Relaxed structures: I4/mmm In(101) on P4/mmm MnPt(001)

5 cells of In(101) on 3 of MnPt(001), with [1-3-1] along [010]; the film is strained by +2.1% and −1.5% in the plane and −0.2% along its normal. The learned potential PET-MAD placed the film on the substrate, for up to three pairs of terminations. DFT then relaxed up to 6 Å on each side of the interface, with the rest of the substrate held and the rest of the film rigid, and the same atoms of each slab alone.

The interface (In25Mn24Pt24), relaxed in r2SCAN+rVV10:
73
Lattice="3.9959 3.9959 0 -7.9918 3.9959 0 0 0 40.32" pbc="T T F"
Pt -3.996 1.998 7.34
Pt 0 1.998 7.34
Pt -5.994 3.996 7.34
Pt -1.998 3.996 7.34
Pt 1.998 3.996 7.34
Pt -3.996 5.994 7.34
Mn 0 0 9.164
Mn -1.998 1.998 9.164
Mn 1.998 1.998 9.164
Mn -3.996 3.996 9.164
Mn 0 3.996 9.164
Mn -1.998 5.994 9.164
Pt -3.996 1.998 10.989
Pt 0 1.998 10.989
Pt -5.994 3.996 10.989
Pt -1.998 3.996 10.989
Pt 1.998 3.996 10.989
Pt -3.996 5.994 10.989
Mn 0 0 12.813
Mn -1.998 1.998 12.813
Mn 1.998 1.998 12.813
Mn -3.996 3.996 12.813
Mn 0 3.996 12.813
Mn -1.998 5.994 12.813
Pt -3.996 1.998 14.637
Pt 0 1.998 14.637
Pt -5.994 3.996 14.637
Pt -1.998 3.996 14.637
Pt 1.998 3.996 14.637
Pt -3.996 5.994 14.637
Mn -2.003 2.004 16.443
Mn -3.996 3.996 16.445
Mn -0.006 4.001 16.444
Mn -5.99 5.989 16.443
Mn -1.998 5.994 16.446
Mn -3.99 7.988 16.443
Pt -3.998 2.003 18.292
Pt -0.002 1.999 18.29
Pt -5.995 4 18.295
Pt -1.998 3.994 18.295
Pt 1.998 3.997 18.274
Pt -3.994 5.991 18.291
Mn -1.99 1.985 20.07
Mn 1.989 2.015 20.067
Mn -3.997 3.999 20.081
Mn 0.015 3.996 20.065
Mn 3.981 3.998 20.066
Mn -1.999 5.995 20.074
In -4.205 2.205 22.308
In 2.004 4.003 22.26
In -3.77 5.8 22.316
In -1.467 3.48 22.407
In -6.505 4.525 22.393
In 1.932 3.855 25.216
In -4.438 2.273 25.258
In -1.235 3.007 25.276
In -6.857 4.676 25.283
In -3.647 5.456 25.256
In -0.688 1.315 27.867
In -3.086 3.713 27.867
In 0.111 4.512 27.867
In -5.483 6.11 27.867
In -2.287 6.91 27.867
In -2.529 1.833 30.49
In 0.668 2.633 30.49
In -4.926 4.231 30.49
In -1.73 5.03 30.49
In -4.127 7.428 30.49
In -4.367 2.372 33.191
In -1.17 3.171 33.191
In 2.027 3.97 33.191
In -6.764 4.769 33.191
In -3.567 5.569 33.191

The strained slab of I4/mmm In(101) alone (In25), relaxed in r2SCAN+rVV10:
25
Lattice="3.9959 3.9959 0 -7.9918 3.9959 0 0 0 24" pbc="T T F"
In -2.715 1.61 6.619
In 0.482 2.41 6.62
In -5.112 4.008 6.619
In -1.915 4.808 6.617
In -4.313 7.206 6.62
In -4.475 2.257 9.308
In -1.278 3.057 9.309
In 1.919 3.856 9.309
In -6.872 4.655 9.309
In -3.675 5.454 9.309
In -0.78 1.234 11.989
In -3.178 3.631 11.989
In 0.019 4.431 11.989
In -5.576 6.029 11.989
In -2.379 6.828 11.989
In -2.621 1.752 14.612
In 0.576 2.551 14.612
In -5.019 4.15 14.612
In -1.822 4.949 14.612
In -4.22 7.346 14.612
In -4.459 2.29 17.312
In -1.262 3.09 17.312
In 1.935 3.889 17.312
In -6.856 4.688 17.312
In -3.66 5.487 17.312

The interface (In25Mn24Pt24), relaxed in r2SCAN+rVV10:
73
Lattice="3.9959 3.9959 0 -7.9918 3.9959 0 0 0 40.32" pbc="T T F"
Mn 0 0 7.406
Mn -1.998 1.998 7.406
Mn 1.998 1.998 7.406
Mn -3.996 3.996 7.406
Mn 0 3.996 7.406
Mn -1.998 5.994 7.406
Pt -3.996 1.998 9.23
Pt 0 1.998 9.23
Pt -5.994 3.996 9.23
Pt -1.998 3.996 9.23
Pt 1.998 3.996 9.23
Pt -3.996 5.994 9.23
Mn 0 0 11.055
Mn -1.998 1.998 11.055
Mn 1.998 1.998 11.055
Mn -3.996 3.996 11.055
Mn 0 3.996 11.055
Mn -1.998 5.994 11.055
Pt -3.996 1.998 12.879
Pt 0 1.998 12.879
Pt -5.994 3.996 12.879
Pt -1.998 3.996 12.879
Pt 1.998 3.996 12.879
Pt -3.996 5.994 12.879
Mn 0 0 14.704
Mn -1.998 1.998 14.704
Mn 1.998 1.998 14.704
Mn -3.996 3.996 14.704
Mn 0 3.996 14.704
Mn -1.998 5.994 14.704
Pt 0.001 1.997 16.521
Pt -5.996 3.997 16.518
Pt -1.996 3.993 16.518
Pt 1.997 3.994 16.521
Pt -3.999 5.995 16.518
Pt 0.002 5.99 16.518
Mn -3.992 3.992 18.343
Mn -2.002 5.995 18.344
Mn -0.007 0.005 18.356
Mn -1.99 1.989 18.354
Mn 1.995 1.998 18.37
Mn 0.001 3.991 18.369
Pt -3.998 2.002 20.123
Pt -5.987 3.984 20.124
Pt -2.007 3.996 20.125
Pt -3.991 5.99 20.127
Pt 0 1.994 20.176
Pt 1.996 3.997 20.176
In -2.104 2.12 22.137
In -3.862 7.87 22.137
In -4.437 4.442 22.309
In -1.533 5.53 22.308
In 1.031 2.965 22.501
In -3.701 2.895 24.909
In 2.681 4.574 24.908
In -2.994 6.189 24.938
In -0.605 3.799 24.968
In -6.103 5.299 24.962
In 0.035 2.084 27.713
In -5.56 3.682 27.713
In -2.363 4.481 27.713
In 0.834 5.28 27.713
In -4.76 6.879 27.713
In -1.806 2.602 30.335
In 1.391 3.401 30.335
In -7.4 4.2 30.335
In -4.204 5 30.335
In -1.007 5.799 30.335
In -1.246 0.743 33.036
In -3.644 3.14 33.036
In -0.447 3.939 33.036
In -6.041 5.538 33.036
In -2.845 6.337 33.036
